Relaxed point defects in La3AgSb2Te2 (I212121)

Each is one defect in a periodic cell, named by the atoms that it adds and removes. Nearby atoms may have rearranged, and its site needn't be the most stable one. Unless it was free, the lattice is the bulk crystal's, which may come from another functional.

One Ag vacancy (Ag7La24Sb16Te16), relaxed in r2SCAN+rVV10:
63
Lattice="-9.563 0 -9.9663 9.563 0 -9.9663 9.563 -10.2432 0" pbc="T T T"
Te 3.159 -3.243 -18.13
La 6.023 -5.066 -17.454
Ag -1.242 0 -17.441
Te 6.392 -8.35 -16.747
La 9.551 -7.666 -16.045
Sb 0.753 -0.664 -15.637
La 2.366 -3.417 -14.938
La -2.381 -1.717 -14.947
Sb 5.542 -4.376 -14.252
Sb 4.006 -0.675 -14.235
La 4.803 -7.665 -13.837
Te 1.608 -6.993 -13.195
Te 11.17 -6.997 -13.16
Te 7.964 -8.373 -13.124
La -1.24 -5.122 -12.458
Ag 3.549 -5.122 -12.458
La 8.294 -5.122 -12.458
Ag 6.03 0 -12.469
La 10.819 -10.238 -12.403
Ag -3.533 0 -12.447
Te 7.964 -1.87 -11.792
Te 1.608 -3.251 -11.72
Te -1.596 -1.872 -11.749
La -4.779 -2.557 -11.053
La 4.803 -2.578 -11.078
Sb 4.006 -9.568 -10.68
Sb 13.603 -9.577 -10.667
Sb 5.542 -5.867 -10.664
La 16.745 -8.526 -9.968
La 11.953 -6.855 -9.965
La 2.366 -6.826 -9.978
La 7.201 -8.684 -9.858
Sb 0.753 -9.579 -9.279
Sb -0.76 -5.775 -9.255
Sb 8.793 -5.846 -9.264
Sb 10.273 -9.535 -9.165
La 9.551 -2.578 -8.871
La -0.044 -2.453 -8.745
Te 3.181 -3.246 -8.173
Te 6.392 -1.894 -8.169
Te -3.136 -1.76 -8.229
La 6.023 -5.177 -7.462
Ag 1.235 -5.097 -7.473
Ag 10.798 -5.146 -7.476
La -6.029 0 -7.475
La 3.524 0 -7.475
Te 3.159 -7.001 -6.786
Te 12.744 -6.997 -6.776
Te 6.427 -8.483 -6.72
La 9.519 -7.79 -6.204
Sb 0.71 -0.708 -5.785
Sb 8.803 -4.468 -5.695
Sb -0.77 -4.397 -5.686
La -2.362 -1.559 -5.091
La 2.39 -3.389 -4.985
Sb 5.533 -4.437 -4.279
Sb 4.04 -0.666 -4.282
La 4.784 -7.686 -3.896
Te 7.967 -8.372 -3.2
Ag 3.536 -5.122 -2.492
La 1.256 -0.005 -2.547
Te 1.607 -3.246 -1.789
Sb 5.533 -5.807 -0.704
